Relaxed structures from a DFT study of the aqueous cleavage of the Si-O bond of Si(OH)3-OPO(OH)2 (a cluster model of phosphosilicate glass) by water (helped by H3PO4); 3 further explicit waters

They can include metastable forms and fragments. Learned potentials proposed many of the starting structures.

The reactants' complex (16 H, 15 O, 2 P and 1 Si atoms, singlet), relaxed in B3LYP-D4 in a continuum of water:
34
pbc="F F F"
O -0.65 2.359 1.246
P -0.79 2.269 -0.237
O -2.248 2.031 -0.731
O -0.293 3.568 -0.932
O 0.026 1.064 -0.829
Si 1.443 0.238 -0.989
O 2.014 0.801 -2.41
O 1.031 -1.334 -1.095
O 2.484 0.56 0.202
O 1.897 -0.676 2.522
O -1.656 -1.818 -1.282
P -2.472 -1.5 0.047
O -3.219 -0.202 -0.057
O -3.599 -2.633 0.044
O -1.563 -1.663 1.248
O -0.554 0.209 2.621
O 0.899 -2.749 1.131
O 0.78 3.191 -3.23
H -0.595 1.083 2.085
H 0.107 3.464 -1.876
H 2.861 0.491 -2.765
H 1.123 -1.932 -0.297
H 2.357 0.152 1.098
H 2.474 -0.768 3.296
H 1.699 -1.586 2.186
H -0.683 -1.622 -1.249
H -2.653 1.116 -0.458
H -3.257 -3.539 0.13
H 0.418 -0.068 2.679
H -1.017 -0.524 2.054
H 0.967 -3.716 1.162
H -0.064 -2.521 1.218
H 1.428 3.88 -3.451
H 1.308 2.375 -3.083

The products' complex (16 H, 15 O, 2 P and 1 Si atoms, singlet), relaxed in B3LYP-D4 in a continuum of water:
34
pbc="F F F"
O -1.361 -1.013 -1.651
P -0.997 -2.247 -0.84
O -1.931 -3.475 -1.226
O 0.442 -2.746 -1.267
O -1.114 -2.091 0.654
Si 1.876 0.718 -1.897
O 0.546 0.505 -2.794
O 3.113 1.268 -2.807
O 2.214 -0.756 -1.226
O -2.588 0.795 -0.442
O -0.443 1.721 0.837
P -0.04 1.013 2.205
O -1.397 0.936 2.986
O 0.45 -0.433 1.863
O 0.997 1.751 2.962
O 1.612 1.847 -0.747
O -3.102 -0.607 1.686
O 3.137 2.366 1.308
H -2.026 -3.635 -2.181
H 1.149 -2.04 -1.24
H -0.188 -0.052 -2.423
H 3.483 0.697 -3.498
H 2.889 -0.836 -0.534
H -3.01 0.308 0.336
H -2.111 0.035 -0.999
H -1.832 1.29 -0.015
H -2.112 0.358 2.573
H -0.182 -1.065 1.37
H 0.318 1.803 0.172
H 2.298 2.043 -0.031
H -2.502 -1.336 1.376
H -3.908 -1.01 2.043
H 2.461 2.155 1.996
H 3.857 1.733 1.452

An intermediate (16 H, 15 O, 2 P and 1 Si atoms, singlet), relaxed in B3LYP-D4 in a continuum of water:
34
pbc="F F F"
O -1.366 2.739 0.933
P 0.07 2.47 0.654
O 0.397 2.813 -0.84
O 1.035 3.3 1.577
O 0.446 0.972 0.867
Si 1.69 0.006 1.497
O 1.414 -0.885 2.861
O 2.412 1.305 2.395
O 2.974 -0.151 0.441
O -3.867 -3.556 -1.364
O -1.887 0.009 -1.303
P -2.551 -0.527 0.017
O -3.014 0.739 0.81
O -3.934 -1.158 -0.358
O -1.669 -1.471 0.766
O 0.492 -0.798 -2.072
O 0.891 -1.408 0.498
O 2.243 1.277 -1.88
H 1.166 2.303 -1.254
H 1.699 2.669 2.028
H 1.055 -1.777 2.751
H 2.441 1.182 3.355
H 3.761 0.337 0.729
H -3.506 -3.559 -2.265
H -3.27 -4.13 -0.857
H -0.983 -0.343 -1.576
H -2.362 1.517 0.858
H -3.89 -2.092 -0.751
H 1.108 -0.048 -2.251
H 0.552 -1.404 -2.827
H -0.111 -1.477 0.662
H 0.93 -1.281 -0.489
H 2.933 1.622 -2.467
H 2.7 0.806 -1.147

An intermediate (16 H, 15 O, 2 P and 1 Si atoms, singlet), relaxed in B3LYP-D4 in a continuum of water:
34
pbc="F F F"
O 2.764 1.375 -0.885
P 1.407 2.009 -0.867
O 1.077 2.691 0.534
O 1.369 3.181 -1.901
O 0.275 1.017 -1.162
Si -1.233 0.341 -0.411
O -0.473 0.537 1.101
O -2.617 -0.35 0.383
O -2.079 1.608 -1.114
O -2.146 -2.465 1.989
O 1.813 -0.582 1.792
P 2.494 -1.692 0.918
O 3.889 -1.919 1.628
O 1.793 -3.004 0.884
O 2.724 -1.127 -0.513
O -1.09 3.834 -2.322
O -0.955 -1.073 -1.296
O -0.626 -3.244 0.105
H 0.542 2.082 1.096
H 0.422 3.528 -2.082
H -1.052 0.368 1.861
H -3.325 -0.648 -0.206
H -3.021 1.635 -0.891
H -2.952 -2.983 2.134
H -2.426 -1.656 1.48
H 0.934 -0.2 1.484
H 4.474 -1.142 1.674
H 0.347 -3.173 0.423
H -1.379 4.606 -1.811
H -1.52 3.053 -1.886
H 2.778 -0.101 -0.641
H -0.203 -1.006 -1.906
H -0.773 -2.447 -0.509
H -1.234 -3.05 0.919
